Relaxed structures: Pnma YCuS2(100) on R-3m KLaS2(10-14)

6 cells of YCuS2(100) on 4 of KLaS2(10-14), with [001] along [4-40-1]; the film is strained by +4.2% and −2.0% in the plane and −0.6% along its normal. The learned potential PET-MAD placed the film on the substrate, for up to three pairs of terminations. DFT then relaxed up to 6 Å on each side of the interface, with the rest of the substrate held and the rest of the film rigid, and the same atoms of each slab alone.

The interface (36 Cu, 24 K, 24 La, 120 S and 36 Y atoms), relaxed in r2SCAN+rVV10:
240
Lattice="8.5438 8.7787 0 -8.5438 8.7787 0 0 0 50.4" pbc="T T F"
S 0.001 0.869 6.74
S -4.271 9.648 6.74
S 0 9.648 6.74
S 4.272 9.648 6.74
K -6.406 7.196 6.795
K -2.134 7.196 6.795
K 2.138 7.196 6.795
K 6.409 7.196 6.795
La -2.136 2.693 6.983
La 2.136 2.693 6.983
S -4.274 4.708 7.019
S -0.003 4.708 7.019
S 4.269 4.708 7.019
La -2.136 11.472 6.983
La 2.136 11.472 6.983
S -0.003 13.486 7.019
S -2.138 2.88 9.781
S 2.134 2.88 9.781
S -2.138 11.658 9.781
S 2.134 11.658 9.781
K -0.003 0.458 9.898
La -4.274 4.882 9.881
La -0.002 4.882 9.881
La 4.27 4.882 9.881
K -4.275 9.236 9.898
K -0.003 9.236 9.898
K 4.269 9.236 9.898
La -0.002 13.661 9.881
S -6.413 6.835 10.042
S -2.141 6.835 10.042
S 2.131 6.835 10.042
S 6.402 6.835 10.042
S -4.272 4.967 12.793
S 0 4.967 12.793
S 4.272 4.967 12.793
S 0 13.745 12.793
K -2.136 2.542 12.949
K 2.136 2.542 12.949
La -6.408 6.931 12.949
La -2.136 6.931 12.949
La 2.136 6.931 12.949
La 6.408 6.931 12.949
K -2.136 11.321 12.949
K 2.136 11.321 12.949
S 0 0.118 13.105
S -4.272 8.896 13.105
S 0 8.896 13.105
S 4.272 8.896 13.105
S -6.408 7.046 15.853
S -2.136 7.046 15.853
S 2.136 7.046 15.853
S 6.408 7.046 15.853
La 0 0.232 16.009
K -4.272 4.621 16.009
K 0 4.621 16.009
K 4.272 4.621 16.009
La -4.272 9.01 16.009
La 0 9.01 16.009
La 4.272 9.01 16.009
K 0 13.4 16.009
S -2.136 2.196 16.166
S 2.136 2.196 16.166
S -2.136 10.975 16.166
S 2.136 10.975 16.166
S -0.007 0.338 18.906
K 6.437 6.654 18.921
S -4.277 9.077 18.933
S 0.015 9.094 18.942
S 4.271 9.099 18.916
K -2.106 6.681 18.986
K 2.137 6.676 19.044
La -2.134 2.291 19.071
La 2.146 2.301 19.076
K -6.473 6.699 19.081
La -2.145 11.025 19.098
La 2.14 11.077 19.094
S -4.249 13.054 19.192
S 4.254 13.111 19.224
S 0.007 4.252 19.263
S -0.009 12.981 19.323
S 2.206 2.488 21.862
S 2.246 11.284 21.908
S -2.025 15.074 21.859
S -2.241 2.411 21.965
La -4.22 4.514 22.011
S -2.029 6.28 21.993
La -4.157 13.209 22.037
S -2.24 11.102 22.089
K 0.022 17.495 22.069
La -0.043 4.301 22.173
K 4.328 8.735 22.19
K 0.053 8.751 22.161
La -0.078 13.056 22.229
K -4.336 8.736 22.371
S 1.954 14.984 22.901
S 2.177 6.002 23.027
S -6.987 9.478 24.832
S 0.071 11.285 24.868
S -2.969 13.952 24.865
S -1.039 3.771 24.991
S -3.834 6.667 24.987
S 3.022 8.631 25.057
Y 3.133 6.062 25.548
Y -6.401 6.965 25.5
Y -2.338 11.634 25.91
Y -0.705 1.359 26.002
Y -3.396 4.36 26.109
Y 0.67 8.993 26.095
Cu -5.967 9.972 26.744
Cu -2.389 15.047 26.739
Cu 0.548 12.319 26.804
Cu -0.04 4.269 26.933
S 0.783 6.358 26.991
S 2.527 13.324 26.976
S -0.531 16.314 27.033
Cu -3.465 7.294 27.143
S -1.955 9.094 27.083
S 5.283 10.521 27.101
S -4.827 11.904 27.068
Cu 3.56 8.977 27.222
S 4.345 6.786 28.086
S -5.533 8.121 28.08
Cu -1.075 7.095 28.199
Cu 3.188 11.457 28.2
S -1.258 12.589 28.177
S 0.153 2.387 28.267
Cu 5.937 8.48 28.25
Cu -3.918 9.815 28.265
S -2.627 5.388 28.365
S 1.659 9.75 28.387
Cu -0.219 14.551 28.424
Cu 2.023 3.548 28.458
Y -5.175 5.699 29.389
Y 1.942 7.169 29.401
Y -7.984 8.616 29.393
Y -3.74 13.05 29.373
Y -2.336 2.776 29.478
Y -0.906 10.087 29.462
S 2.332 4.688 30.348
S -0.516 7.614 30.348
S 6.604 9.077 30.348
S -3.364 10.54 30.348
S 3.756 12.003 30.348
S 0.908 14.93 30.348
S -1.228 3.956 31.578
S -4.076 6.883 31.578
S 3.044 8.346 31.578
S -6.924 9.809 31.578
S 0.196 11.272 31.578
S -2.652 14.198 31.578
Y 1.238 3.51 32.504
Y -1.61 6.436 32.504
Y 5.51 7.899 32.504
Y -4.458 9.362 32.504
Y 2.662 10.825 32.504
Y -0.186 13.751 32.504
Cu -1.837 3.31 33.678
Cu -4.685 6.237 33.678
Cu 2.435 7.7 33.678
Cu -7.533 9.163 33.678
Cu -0.413 10.626 33.678
Cu -3.261 13.552 33.678
S 0.848 6.024 33.786
S -2 8.951 33.786
S 5.12 10.414 33.786
S -4.848 11.877 33.786
S 2.272 13.34 33.786
S -0.576 16.266 33.786
S 0.133 2.417 34.796
S -2.715 5.344 34.796
S 4.405 6.807 34.796
S -5.562 8.27 34.796
S 1.557 9.733 34.796
S -1.291 12.659 34.796
Cu 2.818 5.133 34.906
Cu -0.03 8.059 34.906
Cu 7.09 9.522 34.906
Cu -2.878 10.986 34.906
Cu 4.242 12.449 34.906
Cu 1.394 15.375 34.906
Y -0.255 4.934 36.077
Y -3.103 7.86 36.077
Y 4.017 9.323 36.077
Y -5.951 10.786 36.077
Y 1.169 12.249 36.077
Y -1.679 15.176 36.077
S 2.21 4.484 37.007
S -0.638 7.411 37.007
S 6.482 8.874 37.007
S -3.486 10.337 37.007
S 3.634 11.8 37.007
S 0.786 14.726 37.007
S -1.349 3.753 38.233
S -4.197 6.68 38.233
S 2.922 8.143 38.233
S -7.045 9.606 38.233
S 0.075 11.069 38.233
S -2.773 13.995 38.233
Y -0.958 1.284 39.154
Y -3.806 4.211 39.154
Y 3.314 5.674 39.154
Y -6.654 7.137 39.154
Y 0.466 8.6 39.154
Y -2.382 11.526 39.154
Cu -0.762 4.367 40.36
S 0.809 6.066 40.388
Cu -3.61 7.294 40.36
Cu 3.51 8.757 40.36
S -2.039 8.992 40.388
Cu -6.458 10.22 40.36
S 5.081 10.455 40.388
Cu 0.662 11.683 40.36
S -4.887 11.918 40.388
S 2.233 13.381 40.388
Cu -2.186 14.609 40.36
S -0.615 16.307 40.388
S 0.122 2.358 41.459
S -2.726 5.284 41.459
S 4.393 6.748 41.459
S -5.574 8.211 41.459
S 1.545 9.674 41.459
S -1.302 12.6 41.459
Cu 1.704 4.051 41.602
Cu -1.144 6.977 41.602
Cu 5.975 8.44 41.602
Cu -3.992 9.903 41.602
Cu 3.127 11.367 41.602
Cu 0.28 14.293 41.602
Y -2.47 2.645 42.634
Y -5.318 5.572 42.634
Y 1.802 7.035 42.634
Y -8.165 8.498 42.634
Y -1.046 9.961 42.634
Y -3.894 12.887 42.634
S 2.326 4.703 43.681
S -0.522 7.629 43.681
S 6.598 9.092 43.681
S -3.37 10.555 43.681
S 3.75 12.018 43.681
S 0.902 14.945 43.681

The strained slab of Pnma YCuS2(100) alone (36 Cu, 72 S and 36 Y atoms), relaxed in r2SCAN+rVV10:
144
Lattice="8.5438 8.7787 0 -8.5438 8.7787 0 0 0 32" pbc="T T F"
S -1.18 3.712 6.607
S 2.953 8.208 6.644
S -6.981 9.486 6.597
S 0.066 11.164 6.599
S -2.832 14.052 6.613
S -4.075 6.699 6.66
Y -0.757 1.37 7.66
Y -3.498 4.377 7.699
Y 3.374 5.855 7.68
Y -6.442 7.156 7.672
Y 0.637 8.833 7.691
Y -2.247 11.711 7.67
Cu -6.052 10.063 8.547
Cu -0.177 4.217 8.552
Cu 0.597 12.116 8.563
Cu -2.298 14.969 8.575
Cu 3.548 8.883 8.728
S 0.8 6.224 8.794
Cu -3.473 7.307 8.769
S -1.959 9.071 8.828
S 5.206 10.495 8.82
S -4.802 11.941 8.822
S 2.462 13.342 8.778
S -0.527 16.351 8.836
S 0.148 2.375 9.939
S 4.431 6.788 9.935
S -5.495 8.21 9.925
S -2.664 5.368 9.995
Cu -1.08 7.054 9.954
Cu 5.918 8.565 9.986
S 1.661 9.685 9.977
Cu -3.862 9.863 9.987
Cu 3.164 11.436 9.95
S -1.211 12.587 9.95
Cu 1.975 3.626 10.163
Cu -0.199 14.555 10.186
Y -2.324 2.798 11.171
Y -5.149 5.683 11.151
Y 1.936 7.177 11.151
Y -7.999 8.643 11.168
Y -0.866 10.084 11.171
Y -3.717 13.026 11.163
S 2.349 4.695 12.092
S -0.499 7.622 12.092
S 6.621 9.085 12.092
S -3.347 10.548 12.092
S 3.773 12.011 12.092
S 0.925 14.937 12.092
S -1.211 3.964 13.322
S -4.059 6.89 13.322
S 3.061 8.353 13.322
S -6.907 9.816 13.322
S 0.213 11.279 13.322
S -2.635 14.206 13.322
Y 1.255 3.517 14.248
Y -1.593 6.443 14.248
Y 5.527 7.907 14.248
Y -4.441 9.37 14.248
Y 2.679 10.833 14.248
Y -0.169 13.759 14.248
Cu -1.821 3.318 15.422
Cu -4.668 6.244 15.422
Cu 2.451 7.707 15.422
Cu -7.516 9.17 15.422
Cu -0.397 10.633 15.422
Cu -3.245 13.56 15.422
S 0.865 6.032 15.531
S -1.983 8.958 15.531
S 5.137 10.421 15.531
S -4.831 11.884 15.531
S 2.289 13.348 15.531
S -0.559 16.274 15.531
S 0.15 2.425 16.54
S -2.698 5.351 16.54
S 4.422 6.814 16.54
S -5.546 8.277 16.54
S 1.574 9.741 16.54
S -1.274 12.667 16.54
Cu 2.835 5.141 16.65
Cu -0.013 8.067 16.65
Cu 7.107 9.53 16.65
Cu -2.861 10.993 16.65
Cu 4.259 12.456 16.65
Cu 1.411 15.382 16.65
Y -0.238 4.941 17.821
Y -3.086 7.868 17.821
Y 4.034 9.331 17.821
Y -5.934 10.794 17.821
Y 1.186 12.257 17.821
Y -1.662 15.183 17.821
S 2.227 4.492 18.752
S -0.621 7.418 18.752
S 6.499 8.881 18.752
S -3.469 10.344 18.752
S 3.651 11.807 18.752
S 0.803 14.734 18.752
S -1.333 3.761 19.978
S -4.181 6.687 19.978
S 2.939 8.15 19.978
S -7.029 9.613 19.978
S 0.091 11.077 19.978
S -2.757 14.003 19.978
Y -0.942 1.292 20.899
Y -3.789 4.218 20.899
Y 3.33 5.681 20.899
Y -6.638 7.144 20.899
Y 0.482 8.607 20.899
Y -2.366 11.534 20.899
Cu -0.746 4.375 22.104
S 0.826 6.073 22.133
Cu -3.593 7.301 22.104
Cu 3.526 8.764 22.104
S -2.022 8.999 22.133
Cu -6.441 10.227 22.104
S 5.098 10.462 22.133
Cu 0.678 11.691 22.104
S -4.87 11.926 22.133
S 2.25 13.389 22.133
Cu -2.17 14.617 22.104
S -0.598 16.315 22.133
S 0.138 2.366 23.204
S -2.71 5.292 23.204
S 4.41 6.755 23.204
S -5.558 8.218 23.204
S 1.562 9.681 23.204
S -1.286 12.607 23.204
Cu 1.72 4.059 23.347
Cu -1.128 6.985 23.347
Cu 5.992 8.448 23.347
Cu -3.976 9.911 23.347
Cu 3.144 11.374 23.347
Cu 0.296 14.3 23.347
Y -2.453 2.653 24.378
Y -5.301 5.579 24.378
Y 1.819 7.042 24.378
Y -8.149 8.505 24.378
Y -1.029 9.968 24.378
Y -3.877 12.895 24.378
S 2.343 4.71 25.425
S -0.505 7.637 25.425
S 6.615 9.1 25.425
S -3.353 10.563 25.425
S 3.767 12.026 25.425
S 0.919 14.952 25.425
